Relaxed structures from a DFT study of a neutral Sn atom on Si's site in H-covered Si(001)-2×1, strained by +3.0% in its plane

They can include metastable forms and reference structures, such as a clean host or a free molecule. Learned potentials proposed many of the starting structures, and made any amorphous part.

A slab (H48Si223Sn), relaxed in r2SCAN+rVV10 with the first 64 atoms held:
272
Lattice="15.836 0 0 0 15.836 0 0 0 32.5" pbc="T T F"
H 1.154 1.98 6
H 2.805 1.98 6
H 5.113 1.98 6
H 6.764 1.98 6
H 9.072 1.98 6
H 10.723 1.98 6
H 13.031 1.98 6
H 14.682 1.98 6
H 1.154 5.939 6
H 2.805 5.939 6
H 5.113 5.939 6
H 6.764 5.939 6
H 9.072 5.939 6
H 10.723 5.939 6
H 13.031 5.939 6
H 14.682 5.939 6
H 1.154 9.898 6
H 2.805 9.898 6
H 5.113 9.898 6
H 6.764 9.898 6
H 9.072 9.898 6
H 10.723 9.898 6
H 13.031 9.898 6
H 14.682 9.898 6
H 1.154 13.857 6
H 2.805 13.857 6
H 5.113 13.857 6
H 6.764 13.857 6
H 9.072 13.857 6
H 10.723 13.857 6
H 13.031 13.857 6
H 14.682 13.857 6
Si 0 1.98 6.942
Si 3.959 1.98 6.942
Si 7.918 1.98 6.942
Si 11.877 1.98 6.942
Si 0 5.939 6.942
Si 3.959 5.939 6.942
Si 7.918 5.939 6.942
Si 11.877 5.939 6.942
Si 0 9.898 6.942
Si 3.959 9.898 6.942
Si 7.918 9.898 6.942
Si 11.877 9.898 6.942
Si 0 13.857 6.942
Si 3.959 13.857 6.942
Si 7.918 13.857 6.942
Si 11.877 13.857 6.942
Si 0 0 8.273
Si 3.959 0 8.273
Si 7.918 0 8.273
Si 11.877 0 8.273
Si 0 3.959 8.273
Si 3.959 3.959 8.273
Si 7.918 3.959 8.273
Si 11.877 3.959 8.273
Si 0 7.918 8.273
Si 3.959 7.918 8.273
Si 7.918 7.918 8.273
Si 11.877 7.918 8.273
Si 0 11.877 8.273
Si 3.959 11.877 8.273
Si 7.918 11.877 8.273
Si 11.877 11.877 8.273
Si 1.979 0 9.598
Si 5.939 0 9.604
Si 9.897 0 9.598
Si 13.856 0 9.604
Si 1.98 3.959 9.598
Si 5.939 3.959 9.604
Si 9.897 3.959 9.597
Si 13.856 3.959 9.604
Si 1.98 7.918 9.597
Si 5.939 7.918 9.604
Si 9.897 7.918 9.597
Si 13.856 7.918 9.604
Si 1.98 11.877 9.598
Si 5.939 11.877 9.604
Si 9.897 11.877 9.597
Si 13.856 11.877 9.604
Si 1.98 1.98 10.923
Si 5.939 1.98 10.935
Si 9.898 1.98 10.922
Si 13.856 1.98 10.934
Si 1.98 5.939 10.923
Si 5.939 5.939 10.935
Si 9.897 5.939 10.922
Si 13.856 5.939 10.935
Si 1.98 9.897 10.923
Si 5.939 9.897 10.935
Si 9.897 9.897 10.922
Si 13.856 9.897 10.935
Si 1.98 13.856 10.923
Si 5.939 13.856 10.935
Si 9.897 13.856 10.922
Si 13.856 13.856 10.934
Si 0.006 1.981 12.257
Si 3.953 1.98 12.257
Si 7.926 1.98 12.257
Si 11.869 1.98 12.257
Si 0.007 5.939 12.256
Si 3.952 5.939 12.257
Si 7.926 5.939 12.257
Si 11.869 5.939 12.257
Si 0.007 9.897 12.256
Si 3.952 9.897 12.257
Si 7.926 9.897 12.257
Si 11.869 9.897 12.257
Si 0.006 13.855 12.256
Si 3.953 13.856 12.257
Si 7.926 13.856 12.257
Si 11.869 13.856 12.257
Si 0.008 0 13.582
Si 3.951 0 13.584
Si 7.929 0 13.584
Si 11.866 0 13.584
Si 0.009 3.961 13.585
Si 3.95 3.96 13.585
Si 7.929 3.96 13.585
Si 11.866 3.96 13.585
Si 0.009 7.918 13.585
Si 3.95 7.918 13.586
Si 7.928 7.918 13.586
Si 11.866 7.918 13.586
Si 0.009 11.875 13.585
Si 3.95 11.876 13.585
Si 7.929 11.876 13.585
Si 11.866 11.876 13.585
Si 1.979 0 14.93
Si 5.941 0 14.89
Si 9.898 0 14.936
Si 13.856 0 14.888
Si 1.98 3.961 14.936
Si 5.939 3.96 14.891
Si 9.897 3.961 14.938
Si 13.855 3.962 14.891
Si 1.98 7.918 14.936
Si 5.939 7.918 14.891
Si 9.897 7.918 14.938
Si 13.855 7.918 14.891
Si 1.979 11.875 14.936
Si 5.939 11.876 14.891
Si 9.897 11.875 14.938
Si 13.855 11.874 14.891
Si 5.941 1.981 16.208
Si 13.856 1.981 16.205
Si 5.94 5.939 16.211
Si 13.854 5.941 16.211
Si 5.94 9.897 16.211
Si 13.854 9.895 16.211
Si 5.941 13.855 16.208
Si 13.856 13.855 16.205
Si 1.979 1.978 16.268
Si 9.898 1.98 16.274
Si 1.98 5.94 16.276
Si 9.897 5.94 16.278
Si 1.98 9.896 16.276
Si 9.897 9.896 16.278
Si 1.979 13.858 16.268
Si 9.898 13.856 16.274
Si 3.993 1.977 17.562
Si 7.884 1.982 17.571
Si 11.914 1.981 17.568
Si 15.801 1.978 17.564
Si 3.996 5.94 17.571
Si 7.882 5.94 17.575
Si 11.911 5.942 17.576
Si 15.799 5.94 17.57
Si 3.996 9.896 17.571
Si 7.882 9.896 17.575
Si 11.911 9.894 17.576
Si 15.799 9.897 17.57
Si 3.993 13.859 17.562
Si 7.884 13.854 17.571
Si 11.914 13.854 17.568
Si 15.8 13.858 17.564
Si 4.007 0 18.892
Si 7.869 0 18.896
Si 11.931 0 18.891
Si 15.787 0 18.893
Si 4.005 3.954 18.89
Si 7.873 3.961 18.904
Si 11.926 3.959 18.899
Si 15.788 3.956 18.892
Si 4.011 7.918 18.905
Si 7.868 7.918 18.908
Si 11.918 7.918 18.914
Si 15.784 7.918 18.9
Si 4.005 11.882 18.89
Si 7.873 11.875 18.904
Si 11.926 11.877 18.899
Si 15.788 11.88 18.892
Si 1.98 0 20.111
Si 9.903 0 20.105
Si 1.979 3.957 20.111
Si 9.903 3.967 20.127
Si 1.978 7.918 20.115
Si 9.887 7.918 20.141
Si 1.979 11.879 20.111
Si 9.903 11.87 20.127
Si 5.935 0 20.327
Si 13.859 0 20.329
Si 5.931 3.95 20.324
Si 13.861 3.954 20.327
Si 5.942 7.918 20.346
Si 13.855 7.918 20.34
Si 5.931 11.886 20.324
Si 13.861 11.882 20.327
Si 1.98 1.978 21.396
Si 9.903 1.975 21.393
Si 1.977 5.936 21.396
Si 9.891 5.94 21.432
Si 1.977 9.9 21.396
Si 9.891 9.896 21.432
Si 1.98 13.858 21.396
Si 9.903 13.861 21.393
Si 5.936 1.974 21.703
Si 13.86 1.977 21.702
Si 5.924 5.919 21.701
Si 13.861 5.928 21.701
Si 5.924 9.917 21.7
Si 13.861 9.908 21.702
Si 5.936 13.862 21.703
Si 13.86 13.858 21.702
Si 0.134 1.978 22.887
Si 3.825 1.978 22.888
Si 8.053 1.952 22.878
Si 11.748 1.975 22.885
Si 8.018 5.839 22.891
Si 0.133 5.935 22.888
Si 3.82 5.934 22.889
Si 11.762 5.932 22.902
Si 0.133 9.901 22.888
Si 3.82 9.902 22.889
Si 11.762 9.904 22.902
Si 8.018 9.997 22.892
Si 0.134 13.858 22.887
Si 3.825 13.858 22.888
Si 8.053 13.884 22.879
Si 11.748 13.861 22.885
Si 0.77 0 24.064
Si 3.188 0 24.065
Si 8.694 0 24.063
Si 11.112 0 24.064
Si 8.688 3.898 24.067
Si 11.11 3.946 24.069
Si 0.768 3.956 24.065
Si 3.186 3.955 24.066
Si 0.768 7.918 24.06
Si 3.188 7.918 24.06
Si 11.292 7.918 24.129
Si 0.768 11.88 24.065
Si 3.186 11.881 24.066
Si 8.688 11.938 24.067
Si 11.11 11.889 24.07
Sn 8.661 7.918 24.306
H 0.273 0 25.473
H 3.684 0 25.474
H 8.191 0 25.469
H 11.609 0 25.473
H 8.189 3.905 25.475
H 11.6 3.936 25.48
H 0.271 3.955 25.474
H 3.683 3.956 25.474
H 0.275 7.918 25.47
H 3.683 7.918 25.47
H 11.934 7.918 25.477
H 0.272 11.881 25.473
H 3.683 11.88 25.475
H 8.189 11.932 25.475
H 11.6 11.901 25.481
H 8.075 7.917 25.922

A slab (H48Si223Sn), relaxed in r2SCAN+rVV10 with the first 64 atoms held:
272
Lattice="15.836 0 0 0 15.836 0 0 0 32.5" pbc="T T F"
H 1.154 1.98 6
H 2.805 1.98 6
H 5.113 1.98 6
H 6.764 1.98 6
H 9.072 1.98 6
H 10.723 1.98 6
H 13.031 1.98 6
H 14.682 1.98 6
H 1.154 5.939 6
H 2.805 5.939 6
H 5.113 5.939 6
H 6.764 5.939 6
H 9.072 5.939 6
H 10.723 5.939 6
H 13.031 5.939 6
H 14.682 5.939 6
H 1.154 9.898 6
H 2.805 9.898 6
H 5.113 9.898 6
H 6.764 9.898 6
H 9.072 9.898 6
H 10.723 9.898 6
H 13.031 9.898 6
H 14.682 9.898 6
H 1.154 13.857 6
H 2.805 13.857 6
H 5.113 13.857 6
H 6.764 13.857 6
H 9.072 13.857 6
H 10.723 13.857 6
H 13.031 13.857 6
H 14.682 13.857 6
Si 0 1.98 6.942
Si 3.959 1.98 6.942
Si 7.918 1.98 6.942
Si 11.877 1.98 6.942
Si 0 5.939 6.942
Si 3.959 5.939 6.942
Si 7.918 5.939 6.942
Si 11.877 5.939 6.942
Si 0 9.898 6.942
Si 3.959 9.898 6.942
Si 7.918 9.898 6.942
Si 11.877 9.898 6.942
Si 0 13.857 6.942
Si 3.959 13.857 6.942
Si 7.918 13.857 6.942
Si 11.877 13.857 6.942
Si 0 0 8.273
Si 3.959 0 8.273
Si 7.918 0 8.273
Si 11.877 0 8.273
Si 0 3.959 8.273
Si 3.959 3.959 8.273
Si 7.918 3.959 8.273
Si 11.877 3.959 8.273
Si 0 7.918 8.273
Si 3.959 7.918 8.273
Si 7.918 7.918 8.273
Si 11.877 7.918 8.273
Si 0 11.877 8.273
Si 3.959 11.877 8.273
Si 7.918 11.877 8.273
Si 11.877 11.877 8.273
Si 1.98 0 9.597
Si 5.939 0 9.604
Si 9.897 0 9.597
Si 13.856 0 9.604
Si 1.98 3.959 9.597
Si 5.939 3.959 9.604
Si 9.897 3.959 9.597
Si 13.856 3.959 9.604
Si 1.98 7.918 9.597
Si 5.939 7.918 9.604
Si 9.897 7.918 9.597
Si 13.856 7.918 9.604
Si 1.98 11.877 9.597
Si 5.938 11.877 9.604
Si 9.897 11.877 9.597
Si 13.856 11.877 9.604
Si 1.98 1.98 10.923
Si 5.939 1.98 10.935
Si 9.897 1.98 10.922
Si 13.856 1.979 10.935
Si 1.98 5.939 10.922
Si 5.939 5.939 10.934
Si 9.897 5.939 10.922
Si 13.856 5.939 10.935
Si 1.98 9.897 10.923
Si 5.939 9.897 10.935
Si 9.897 9.897 10.923
Si 13.856 9.897 10.935
Si 1.981 13.856 10.922
Si 5.939 13.856 10.935
Si 9.896 13.857 10.922
Si 13.855 13.857 10.934
Si 0.008 1.979 12.256
Si 3.953 1.98 12.257
Si 7.925 1.98 12.257
Si 11.869 1.98 12.256
Si 0.008 5.939 12.255
Si 3.952 5.939 12.257
Si 7.925 5.939 12.257
Si 11.869 5.939 12.256
Si 0.008 9.898 12.256
Si 3.953 9.898 12.258
Si 7.925 9.897 12.257
Si 11.868 9.897 12.257
Si 0.007 13.856 12.253
Si 3.953 13.857 12.258
Si 7.925 13.856 12.257
Si 11.867 13.857 12.256
Si 3.951 0.001 13.586
Si 7.928 0 13.585
Si 11.865 0 13.585
Si 0.01 3.96 13.584
Si 3.949 3.96 13.586
Si 7.928 3.959 13.586
Si 11.865 3.96 13.585
Si 0.01 7.917 13.584
Si 3.95 7.918 13.586
Si 7.928 7.918 13.586
Si 11.865 7.918 13.585
Si 0.011 11.879 13.582
Si 3.951 11.877 13.587
Si 7.928 11.877 13.586
Si 11.864 11.877 13.585
Si 0.011 15.834 13.582
Si 1.98 -0.002 14.933
Si 5.941 0.001 14.893
Si 9.895 0.001 14.939
Si 1.979 3.96 14.936
Si 5.939 3.96 14.892
Si 9.896 3.96 14.938
Si 13.856 3.96 14.887
Si 1.979 7.918 14.936
Si 5.939 7.918 14.892
Si 9.896 7.918 14.939
Si 13.856 7.918 14.888
Si 1.979 11.879 14.934
Si 5.941 11.877 14.893
Si 9.895 11.876 14.939
Si 13.857 11.879 14.885
Si 13.857 15.834 14.885
Si 5.94 1.981 16.212
Si 13.856 1.977 16.2
Si 5.939 5.939 16.212
Si 13.854 5.939 16.208
Si 5.94 9.896 16.212
Si 13.856 9.9 16.201
Si 5.942 13.857 16.212
Si 13.859 13.857 16.204
Si 1.976 1.977 16.27
Si 9.895 1.981 16.278
Si 1.978 5.939 16.276
Si 9.895 5.939 16.279
Si 1.976 9.901 16.27
Si 9.895 9.896 16.278
Si 1.986 13.857 16.275
Si 9.896 13.857 16.277
Si 3.99 1.974 17.563
Si 7.88 1.985 17.58
Si 11.917 1.978 17.564
Si 15.796 1.979 17.564
Si 3.994 5.939 17.572
Si 7.88 5.939 17.578
Si 11.912 5.939 17.573
Si 15.796 5.939 17.569
Si 3.99 9.903 17.564
Si 7.881 9.892 17.58
Si 11.917 9.899 17.564
Si 15.796 9.899 17.564
Si 4.002 13.857 17.576
Si 7.883 13.857 17.578
Si 11.915 13.857 17.566
Si 15.804 13.857 17.563
Si 4.015 0.003 18.903
Si 7.871 0.004 18.906
Si 11.932 0.001 18.892
Si 15.792 -0.001 18.89
Si 3.996 3.95 18.89
Si 7.866 3.965 18.915
Si 11.926 3.953 18.896
Si 15.777 3.957 18.894
Si 3.996 7.928 18.891
Si 7.866 7.912 18.915
Si 11.926 7.924 18.896
Si 15.777 7.921 18.894
Si 4.015 11.875 18.903
Si 7.871 11.874 18.906
Si 11.932 11.877 18.892
Si 15.792 11.879 18.89
Si 1.983 0 20.112
Si 9.906 0.004 20.113
Si 1.967 3.955 20.109
Si 9.906 3.959 20.124
Si 1.967 7.922 20.109
Si 9.905 7.918 20.124
Si 1.983 11.877 20.113
Si 9.906 11.873 20.114
Si 5.944 0.005 20.346
Si 5.916 3.948 20.332
Si 13.851 3.959 20.337
Si 5.916 7.928 20.332
Si 13.851 7.918 20.337
Si 5.944 11.872 20.347
Si 13.864 11.882 20.322
Si 13.865 15.831 20.322
Si 1.98 1.978 21.398
Si 9.913 1.979 21.409
Si 1.924 5.938 21.386
Si 9.957 5.938 21.399
Si 1.981 9.899 21.399
Si 9.913 9.898 21.41
Si 1.985 13.857 21.397
Si 9.909 13.857 21.391
Si 5.945 1.984 21.731
Si 13.868 1.969 21.694
Si 5.786 5.938 21.663
Si 13.844 5.938 21.719
Si 5.946 9.894 21.732
Si 13.868 9.908 21.695
Si 5.942 13.856 21.713
Si 13.867 13.857 21.697
Si 8.076 1.935 22.913
Si 0.133 1.973 22.887
Si 3.821 1.98 22.899
Si 11.772 1.962 22.888
Si 0.107 5.938 22.896
Si 3.739 5.938 22.881
Si 11.751 5.938 22.924
Si 0.133 9.903 22.887
Si 3.821 9.896 22.9
Si 8.076 9.941 22.913
Si 11.771 9.914 22.887
Si 0.138 13.855 22.887
Si 3.827 13.855 22.894
Si 8.064 13.855 22.883
Si 11.758 13.855 22.88
Sn 7.969 5.938 23.076
Si 11.178 3.922 24.101
Si 0.745 3.954 24.068
Si 3.16 3.955 24.07
Si 0.744 7.922 24.069
Si 3.16 7.921 24.07
Si 11.179 7.954 24.101
Si 0.769 11.879 24.068
Si 3.186 11.878 24.072
Si 8.709 11.91 24.07
Si 11.128 11.888 24.068
Si 0.768 15.833 24.067
Si 3.186 15.834 24.071
Si 8.708 15.802 24.069
Si 11.127 15.824 24.067
Si 8.777 3.771 24.239
Si 8.778 8.105 24.239
H 0.243 3.948 25.475
H 11.743 3.916 25.484
H 3.662 3.976 25.476
H 0.242 7.927 25.475
H 3.661 7.899 25.477
H 11.744 7.959 25.484
H 0.271 11.877 25.476
H 3.68 11.876 25.482
H 8.213 11.904 25.48
H 11.626 11.893 25.476
H 0.271 15.832 25.475
H 3.679 15.834 25.481
H 8.212 15.805 25.478
H 11.626 15.818 25.474
H 8.347 3.663 25.664
H 8.348 8.212 25.664

A slab (H48Si223Sn), relaxed in r2SCAN+rVV10 with the first 64 atoms held:
272
Lattice="15.836 0 0 0 15.836 0 0 0 32.5" pbc="T T F"
H 1.154 1.98 6
H 2.805 1.98 6
H 5.113 1.98 6
H 6.764 1.98 6
H 9.072 1.98 6
H 10.723 1.98 6
H 13.031 1.98 6
H 14.682 1.98 6
H 1.154 5.939 6
H 2.805 5.939 6
H 5.113 5.939 6
H 6.764 5.939 6
H 9.072 5.939 6
H 10.723 5.939 6
H 13.031 5.939 6
H 14.682 5.939 6
H 1.154 9.898 6
H 2.805 9.898 6
H 5.113 9.898 6
H 6.764 9.898 6
H 9.072 9.898 6
H 10.723 9.898 6
H 13.031 9.898 6
H 14.682 9.898 6
H 1.154 13.857 6
H 2.805 13.857 6
H 5.113 13.857 6
H 6.764 13.857 6
H 9.072 13.857 6
H 10.723 13.857 6
H 13.031 13.857 6
H 14.682 13.857 6
Si 0 1.98 6.942
Si 3.959 1.98 6.942
Si 7.918 1.98 6.942
Si 11.877 1.98 6.942
Si 0 5.939 6.942
Si 3.959 5.939 6.942
Si 7.918 5.939 6.942
Si 11.877 5.939 6.942
Si 0 9.898 6.942
Si 3.959 9.898 6.942
Si 7.918 9.898 6.942
Si 11.877 9.898 6.942
Si 0 13.857 6.942
Si 3.959 13.857 6.942
Si 7.918 13.857 6.942
Si 11.877 13.857 6.942
Si 0 0 8.273
Si 3.959 0 8.273
Si 7.918 0 8.273
Si 11.877 0 8.273
Si 0 3.959 8.273
Si 3.959 3.959 8.273
Si 7.918 3.959 8.273
Si 11.877 3.959 8.273
Si 0 7.918 8.273
Si 3.959 7.918 8.273
Si 7.918 7.918 8.273
Si 11.877 7.918 8.273
Si 0 11.877 8.273
Si 3.959 11.877 8.273
Si 7.918 11.877 8.273
Si 11.877 11.877 8.273
Si 1.98 0 9.598
Si 5.938 0 9.604
Si 9.897 0 9.598
Si 13.857 0.001 9.603
Si 1.98 3.959 9.598
Si 5.939 3.959 9.604
Si 9.897 3.959 9.598
Si 13.857 3.959 9.604
Si 1.98 7.918 9.598
Si 5.939 7.918 9.604
Si 9.897 7.918 9.598
Si 13.857 7.918 9.604
Si 1.979 11.877 9.598
Si 5.938 11.877 9.604
Si 9.897 11.877 9.598
Si 13.857 11.876 9.603
Si 1.98 1.98 10.923
Si 5.939 1.98 10.935
Si 9.897 1.98 10.923
Si 13.857 1.98 10.935
Si 1.98 5.939 10.923
Si 5.939 5.939 10.935
Si 9.897 5.939 10.924
Si 13.857 5.938 10.935
Si 1.98 9.897 10.924
Si 5.939 9.897 10.935
Si 9.897 9.897 10.924
Si 13.857 9.897 10.935
Si 1.979 13.856 10.922
Si 5.938 13.856 10.933
Si 9.898 13.857 10.922
Si 13.857 13.856 10.929
Si 0.007 1.98 12.258
Si 3.952 1.98 12.257
Si 7.925 1.98 12.257
Si 11.87 1.981 12.257
Si 0.007 5.939 12.257
Si 3.952 5.939 12.258
Si 7.925 5.939 12.258
Si 11.87 5.939 12.257
Si 0.007 9.897 12.258
Si 3.952 9.897 12.258
Si 7.925 9.897 12.258
Si 11.87 9.897 12.258
Si 0.004 13.856 12.252
Si 3.952 13.857 12.255
Si 7.925 13.856 12.255
Si 11.873 13.857 12.252
Si 3.95 0 13.584
Si 7.927 -0.001 13.584
Si 0.01 3.96 13.587
Si 3.95 3.96 13.587
Si 7.927 3.959 13.587
Si 11.867 3.96 13.587
Si 0.011 7.917 13.587
Si 3.95 7.918 13.587
Si 7.927 7.918 13.587
Si 11.867 7.917 13.587
Si 0.008 11.879 13.582
Si 3.95 11.878 13.584
Si 7.927 11.877 13.584
Si 11.869 11.879 13.582
Si 0.008 15.834 13.582
Si 11.87 15.834 13.581
Si 5.939 -0.001 14.892
Si 13.857 0.001 14.891
Si 1.98 3.96 14.939
Si 5.938 3.959 14.894
Si 9.896 3.96 14.938
Si 13.857 3.96 14.892
Si 1.981 7.918 14.939
Si 5.939 7.918 14.894
Si 9.897 7.918 14.939
Si 13.857 7.917 14.893
Si 1.977 11.882 14.93
Si 5.938 11.878 14.892
Si 9.9 11.881 14.93
Si 13.856 11.876 14.891
Si 1.977 15.832 14.93
Si 9.9 15.832 14.93
Si 5.939 1.979 16.211
Si 13.856 1.981 16.211
Si 5.939 5.939 16.214
Si 13.857 5.939 16.213
Si 5.939 9.899 16.211
Si 13.857 9.896 16.212
Si 5.939 13.857 16.213
Si 13.856 13.857 16.208
Si 1.974 1.972 16.266
Si 9.903 1.972 16.266
Si 1.983 5.939 16.281
Si 9.894 5.939 16.281
Si 1.974 9.905 16.266
Si 9.903 9.905 16.266
Si 1.983 13.857 16.274
Si 9.894 13.857 16.274
Si 3.984 1.969 17.56
Si 7.893 1.969 17.56
Si 11.911 1.98 17.57
Si 15.802 1.981 17.57
Si 4 5.939 17.582
Si 7.877 5.939 17.582
Si 11.911 5.939 17.574
Si 15.802 5.939 17.574
Si 3.984 9.908 17.56
Si 7.893 9.909 17.56
Si 11.911 9.897 17.571
Si 15.802 9.897 17.571
Si 3.996 13.857 17.577
Si 7.881 13.857 17.577
Si 11.91 13.857 17.565
Si 15.803 13.857 17.565
Si 4.01 0.001 18.907
Si 7.867 0 18.907
Si 3.995 3.939 18.889
Si 7.882 3.939 18.89
Si 11.922 3.96 18.903
Si 15.79 3.96 18.904
Si 3.996 7.938 18.89
Si 7.881 7.938 18.889
Si 11.922 7.918 18.904
Si 15.791 7.918 18.904
Si 4.01 11.877 18.907
Si 7.867 11.877 18.907
Si 11.923 11.879 18.894
Si 15.79 11.879 18.894
Si 11.923 15.834 18.894
Si 15.79 15.834 18.894
Si 1.978 0.001 20.119
Si 9.898 0.001 20.119
Si 1.979 3.962 20.134
Si 9.898 3.962 20.134
Si 1.979 7.915 20.135
Si 9.898 7.915 20.135
Si 1.979 11.876 20.119
Si 9.899 11.876 20.12
Si 5.939 3.836 20.278
Si 13.856 3.957 20.333
Si 13.857 7.92 20.333
Si 5.939 8.041 20.279
Si 13.857 11.885 20.32
Si 13.856 15.828 20.32
Si 5.939 11.891 20.354
Si 5.938 15.822 20.354
Si 1.971 1.979 21.41
Si 9.905 1.979 21.41
Si 1.943 5.938 21.437
Si 9.934 5.939 21.437
Si 1.972 9.898 21.41
Si 9.905 9.898 21.41
Si 1.978 13.857 21.401
Si 9.899 13.857 21.402
Si 5.938 1.949 21.735
Si 13.857 1.965 21.688
Si 13.856 5.938 21.705
Si 5.939 9.929 21.735
Si 13.857 9.912 21.688
Si 5.938 13.856 21.723
Si 13.856 13.857 21.699
Sn 5.938 5.938 21.799
Si 0.112 1.965 22.886
Si 3.806 1.985 22.915
Si 8.071 1.985 22.915
Si 11.765 1.965 22.886
Si 0.096 5.938 22.913
Si 11.781 5.938 22.912
Si 0.112 9.911 22.886
Si 3.806 9.891 22.915
Si 8.071 9.891 22.915
Si 11.765 9.911 22.886
Si 0.128 13.856 22.887
Si 3.819 13.856 22.9
Si 8.058 13.855 22.901
Si 11.749 13.856 22.888
Si 3.666 5.938 23.046
Si 8.21 5.938 23.046
Si 0.685 3.936 24.091
Si 3.093 3.918 24.147
Si 8.783 3.918 24.147
Si 11.191 3.936 24.091
Si 0.685 7.94 24.091
Si 11.191 7.94 24.091
Si 3.094 7.958 24.147
Si 8.783 7.958 24.147
Si 0.754 11.882 24.071
Si 3.173 11.88 24.077
Si 8.703 11.88 24.078
Si 11.123 11.882 24.071
Si 0.754 15.83 24.07
Si 3.173 15.832 24.077
Si 8.703 15.832 24.078
Si 11.123 15.83 24.07
H 0.143 3.925 25.483
H 11.733 3.925 25.483
H 0.144 7.951 25.483
H 11.733 7.95 25.483
H 0.252 11.881 25.478
H 3.661 11.882 25.489
H 8.217 11.882 25.49
H 11.624 11.883 25.478
H 0.252 15.829 25.477
H 3.661 15.829 25.489
H 8.216 15.827 25.49
H 11.623 15.829 25.477
H 3.576 3.886 25.56
H 8.3 3.887 25.56
H 3.576 7.989 25.56
H 8.3 7.987 25.56
